Relaxed structures from a DFT study of Ge on S's site in free-standing monolayer 1T-HfS2

They can include metastable forms and reference structures, such as a clean host or a free molecule. Learned potentials proposed many of the starting structures, and made any amorphous part.

A slab (GeHf36S71, charge -2), relaxed in rev-vdW-DF2:
108
Lattice="21.7761 0 0 -10.888 18.8586 0 0 0 19" pbc="T T F"
S 10.888 4.177 7.846
S 9.067 7.33 7.829
S 12.71 7.33 7.83
S 7.247 10.484 7.846
S 10.888 10.485 7.83
S 14.529 10.484 7.848
S 5.428 1.03 7.906
S 9.066 1.031 7.872
S 12.709 1.032 7.873
S 16.347 1.03 7.907
S 3.585 4.165 7.912
S 7.246 4.176 7.858
S 14.53 4.176 7.86
S 18.191 4.165 7.914
S -1.793 7.329 7.906
S 1.792 7.329 7.905
S 5.424 7.33 7.858
S 16.35 7.33 7.86
S -3.613 10.479 7.873
S -0.001 10.475 7.892
S 3.612 10.479 7.872
S -5.434 13.633 7.874
S -1.812 13.622 7.883
S 1.811 13.622 7.882
S 5.433 13.634 7.873
S 9.067 13.637 7.86
S 12.708 13.637 7.86
S -7.251 16.785 7.908
S -3.632 16.764 7.894
S -0.001 16.759 7.883
S 3.631 16.764 7.893
S 7.251 16.785 7.907
S 10.888 16.813 7.914
S 1.822 1.042 7.987
S 19.954 1.044 7.988
S -0.001 4.199 7.987
Hf 10.888 0.007 9.328
Hf 5.379 3.137 9.325
Hf 9.052 3.141 9.301
Hf 12.722 3.14 9.302
Hf 16.393 3.139 9.325
Hf -3.595 6.233 9.325
Hf 3.596 6.233 9.326
Hf 7.241 6.275 9.28
Hf 10.888 6.279 9.271
Hf 14.535 6.276 9.285
Hf -5.432 9.413 9.303
Hf 1.815 9.408 9.349
Hf 5.432 9.413 9.301
Hf 9.067 9.432 9.272
Hf 12.708 9.433 9.272
Hf -7.267 12.591 9.304
Hf -3.636 12.569 9.33
Hf 0 12.565 9.334
Hf 3.636 12.569 9.329
Hf 7.266 12.591 9.302
Hf 10.887 12.593 9.284
Hf -1.821 15.719 9.335
Hf 1.821 15.719 9.335
Hf -9.103 15.77 9.325
Hf 9.101 15.772 9.326
Hf 3.593 0.02 9.408
Hf 7.24 0.01 9.352
Hf 14.535 0.01 9.352
Hf 18.182 0.021 9.408
Hf 0.001 6.248 9.406
Hf -1.816 9.408 9.351
Hf -5.463 15.726 9.352
Hf 5.462 15.726 9.352
Hf 0 0.083 9.521
Hf -1.745 3.103 9.522
Hf 1.742 3.103 9.518
S 9.076 5.249 10.735
S 12.698 5.249 10.737
S 7.269 8.379 10.735
S 10.887 8.381 10.719
S 14.506 8.38 10.737
S 9.079 11.515 10.736
S 12.695 11.515 10.737
S 7.278 2.107 10.774
S 10.887 2.107 10.755
S 14.498 2.107 10.775
S 5.459 5.248 10.768
S 16.316 5.247 10.77
S -3.648 8.393 10.775
S 0 8.417 10.815
S 3.648 8.392 10.773
S -5.454 11.519 10.757
S -1.819 11.533 10.784
S 1.819 11.533 10.783
S 5.453 11.518 10.755
S -7.259 14.645 10.776
S 7.258 14.645 10.775
S 10.888 14.649 10.77
S -3.624 14.659 10.785
S 0 14.668 10.782
S 3.623 14.659 10.784
S -5.414 17.793 10.817
S -1.805 17.811 10.784
S 1.804 17.81 10.784
S 5.413 17.793 10.816
S 3.707 2.082 10.869
S 18.069 2.082 10.869
S -1.842 5.313 10.868
S 1.841 5.312 10.868
S -9.024 17.75 10.869
S 9.023 17.75 10.869
Ge 0.002 2.096 11.171
